Relaxed structures: F-43m CdSe(110) on I41/amd LuPO4(100)

3 cells of CdSe(110) on 2 of LuPO4(100), with [001] along [001]; the film is strained by +3.5% and −3.2% in the plane and +0.5% along its normal. The learned potential PET-MAD placed the film on the substrate, for up to three pairs of terminations. DFT then relaxed up to 6 Å on each side of the interface, with the rest of the substrate held and the rest of the film rigid, and the same atoms of each slab alone.

The interface (33 Cd, 24 Lu, 96 O, 24 P and 33 Se atoms), relaxed in r2SCAN+rVV10:
210
Lattice="5.9127 0 0 0 13.4158 0 0 0 56" pbc="T T F"
O 5.445 0.002 6.592
O 4.899 3.353 6.592
O 5.445 6.71 6.592
O 4.899 10.06 6.592
P 4.429 0 7.704
O 3.42 1.177 7.698
O 1.014 2.176 7.695
P 0.005 3.354 7.703
O 1.014 4.531 7.693
O 3.42 5.53 7.694
P 4.429 6.708 7.704
O 3.42 7.885 7.698
O 1.014 8.884 7.695
P 0.005 10.062 7.703
O 1.014 11.239 7.693
O 3.42 12.238 7.694
Lu 1.398 0.001 7.845
Lu 3.037 3.356 7.846
Lu 1.398 6.709 7.845
Lu 3.037 10.064 7.846
O 5.315 -0.001 8.995
O 5.034 3.354 8.995
O 5.315 6.707 8.995
O 5.034 10.062 8.995
O 2.457 3.355 9.981
O 1.975 6.706 9.982
O 2.457 10.063 9.981
O 1.975 13.414 9.982
P 2.94 0 11.179
Lu 5.889 0.003 11.159
O 3.899 1.197 11.177
O 0.534 2.158 11.178
P 1.494 3.355 11.18
Lu 4.46 3.357 11.159
O 0.534 4.551 11.18
O 3.899 5.511 11.179
P 2.94 6.708 11.179
Lu 5.889 6.711 11.159
O 3.899 7.905 11.177
O 0.534 8.866 11.178
P 1.494 10.063 11.18
Lu 4.46 10.065 11.159
O 0.534 11.259 11.18
O 3.899 12.219 11.179
O 1.994 0 12.385
O 2.441 3.354 12.385
O 1.994 6.708 12.385
O 2.441 10.062 12.385
O 5.397 0 13.348
O 4.95 3.354 13.348
O 5.397 6.708 13.348
O 4.95 10.062 13.348
Lu 1.478 0 14.543
P 4.434 0 14.543
O 3.472 1.196 14.543
O 0.963 2.158 14.543
P 0 3.354 14.543
Lu 2.956 3.354 14.543
O 0.963 4.55 14.543
O 3.472 5.512 14.543
Lu 1.478 6.708 14.543
P 4.434 6.708 14.543
O 3.472 7.904 14.543
O 0.963 8.866 14.543
P 0 10.062 14.543
Lu 2.956 10.062 14.543
O 0.963 11.258 14.543
O 3.472 12.22 14.543
O 5.397 0 15.739
O 4.95 3.354 15.739
O 5.397 6.708 15.739
O 4.95 10.062 15.739
O 1.994 0 16.701
O 2.441 3.354 16.701
O 1.994 6.708 16.701
O 2.441 10.062 16.701
Lu 0 0 17.897
P 2.956 0 17.897
O 3.919 1.196 17.897
O 0.516 2.158 17.897
P 1.478 3.354 17.897
Lu 4.434 3.354 17.897
O 0.516 4.55 17.897
O 3.919 5.512 17.897
Lu 0 6.708 17.897
P 2.956 6.708 17.897
O 3.919 7.904 17.897
O 0.516 8.866 17.897
P 1.478 10.062 17.897
Lu 4.434 10.062 17.897
O 0.516 11.258 17.897
O 3.919 12.22 17.897
O 1.994 0 19.093
O 2.441 3.354 19.093
O 1.994 6.708 19.093
O 2.441 10.062 19.093
O 5.397 0 20.055
O 4.95 3.354 20.055
O 5.397 6.708 20.055
O 4.95 10.062 20.055
O 0.97 2.156 21.244
Lu 2.956 3.35 21.245
P 0.009 3.353 21.244
Lu 1.487 6.715 21.246
P 4.446 0.002 21.267
O 3.474 1.196 21.262
O 0.97 4.551 21.25
O 3.479 5.511 21.271
P 4.446 6.709 21.265
O 3.476 7.903 21.266
O 0.967 8.866 21.251
Lu 2.95 10.064 21.264
P 5.908 10.059 21.259
O 0.961 11.257 21.261
O 3.477 12.22 21.272
Lu 1.484 13.41 21.259
O 4.949 3.348 22.44
O 5.421 0.008 22.459
O 5.43 6.715 22.453
O 4.935 10.05 22.453
O 2.433 3.324 23.395
O 1.991 6.751 23.409
O 2.413 10.068 23.421
O 1.99 13.401 23.422
O 3.93 1.208 24.539
Lu 4.423 3.369 24.535
O 3.944 5.509 24.476
P 2.968 0.005 24.619
P 1.501 3.352 24.63
O 0.529 4.548 24.581
Lu 0.063 6.697 24.613
P 2.981 6.703 24.592
O 3.989 7.876 24.641
O 0.495 8.868 24.631
P 1.451 10.083 24.644
Lu 4.389 10.054 24.615
O 0.44 11.255 24.621
O 3.977 12.242 24.645
Lu 0.045 0.015 24.652
O 0.494 2.181 24.669
O 2.497 3.361 25.786
O 2.064 6.719 25.817
O 2.408 10.147 25.822
O 2.037 13.358 25.829
Se 4.918 5.26 27.413
Se 4.902 0.708 27.453
Se 4.802 9.717 27.5
Cd 3.264 11.945 27.537
Cd 3.392 7.459 27.704
Cd 3.534 2.965 27.848
Cd 0.378 5.238 29.635
Cd 0.379 9.724 29.642
Cd 0.373 0.718 29.661
Se 1.785 7.474 29.746
Se 1.82 11.933 29.713
Se 1.795 2.982 29.753
Se 4.798 5.226 31.839
Se 4.797 9.696 31.845
Se 4.788 0.755 31.851
Cd 3.367 2.995 31.89
Cd 3.365 7.463 31.876
Cd 3.367 11.926 31.869
Cd 0.384 0.752 34.023
Se 1.826 2.989 34.023
Cd 0.384 5.224 34.023
Se 1.826 7.461 34.023
Cd 0.384 9.696 34.023
Se 1.826 11.933 34.023
Se 4.782 0.753 36.193
Cd 3.341 2.989 36.194
Se 4.782 5.225 36.193
Cd 3.341 7.46 36.194
Se 4.782 9.697 36.193
Cd 3.341 11.932 36.194
Cd 0.384 0.752 38.365
Se 1.826 2.989 38.364
Cd 0.384 5.224 38.365
Se 1.826 7.461 38.364
Cd 0.384 9.696 38.365
Se 1.826 11.933 38.364
Se 4.782 0.753 40.535
Cd 3.341 2.989 40.535
Se 4.782 5.225 40.535
Cd 3.341 7.46 40.535
Se 4.782 9.697 40.535
Cd 3.341 11.932 40.535
Cd 0.384 0.752 42.706
Se 1.826 2.989 42.706
Cd 0.384 5.224 42.706
Se 1.826 7.461 42.706
Cd 0.384 9.696 42.706
Se 1.826 11.933 42.706
Cd 3.378 2.996 44.83
Cd 3.378 7.468 44.83
Cd 3.378 11.94 44.83
Se 4.822 0.761 44.904
Se 4.822 5.233 44.904
Se 4.822 9.704 44.904
Se 1.838 3.005 46.995
Se 1.838 7.477 46.995
Se 1.838 11.949 46.995
Cd 0.397 0.769 47.145
Cd 0.397 5.241 47.145
Cd 0.397 9.713 47.145
Cd 3.815 3.008 48.691
Cd 3.815 7.48 48.691
Cd 3.815 11.951 48.691
Se 4.951 0.771 49.386
Se 4.951 5.243 49.386
Se 4.951 9.715 49.386

The strained slab of F-43m CdSe(110) alone (33 Cd and 33 Se atoms), relaxed in r2SCAN+rVV10:
66
Lattice="5.9127 0 0 0 13.4158 0 0 0 35.84" pbc="T T F"
Se 4.957 0.764 6.902
Se 4.958 5.234 6.899
Se 4.958 9.706 6.9
Cd 3.826 2.999 7.594
Cd 3.825 7.471 7.596
Cd 3.827 11.944 7.596
Cd 0.407 0.762 9.14
Cd 0.407 5.232 9.139
Cd 0.409 9.705 9.138
Se 1.848 2.997 9.29
Se 1.848 7.469 9.29
Se 1.848 11.942 9.291
Se 4.83 0.753 11.377
Se 4.83 5.225 11.377
Se 4.831 9.697 11.376
Cd 3.388 2.988 11.454
Cd 3.388 7.46 11.454
Cd 3.388 11.931 11.455
Cd 0.391 0.744 13.578
Se 1.833 2.981 13.577
Cd 0.391 5.216 13.578
Se 1.833 7.453 13.577
Cd 0.391 9.688 13.578
Se 1.833 11.925 13.577
Se 4.789 0.745 15.748
Cd 3.348 2.98 15.749
Se 4.789 5.217 15.748
Cd 3.348 7.452 15.749
Se 4.789 9.689 15.748
Cd 3.348 11.924 15.749
Cd 0.391 0.744 17.92
Se 1.833 2.981 17.919
Cd 0.391 5.216 17.92
Se 1.833 7.453 17.919
Cd 0.391 9.688 17.92
Se 1.833 11.925 17.919
Se 4.789 0.745 20.09
Cd 3.348 2.98 20.09
Se 4.789 5.217 20.09
Cd 3.348 7.452 20.09
Se 4.789 9.689 20.09
Cd 3.348 11.924 20.09
Cd 0.391 0.744 22.261
Se 1.833 2.981 22.26
Cd 0.391 5.216 22.261
Se 1.833 7.453 22.26
Cd 0.391 9.688 22.261
Se 1.833 11.925 22.26
Cd 3.385 2.987 24.385
Cd 3.385 7.459 24.385
Cd 3.385 11.931 24.385
Se 4.829 0.752 24.459
Se 4.829 5.224 24.459
Se 4.829 9.696 24.459
Se 1.845 2.997 26.55
Se 1.845 7.469 26.55
Se 1.845 11.941 26.55
Cd 0.404 0.761 26.7
Cd 0.404 5.233 26.7
Cd 0.404 9.705 26.7
Cd 3.822 2.999 28.246
Cd 3.822 7.471 28.246
Cd 3.822 11.943 28.246
Se 4.958 0.763 28.941
Se 4.958 5.234 28.941
Se 4.958 9.706 28.941
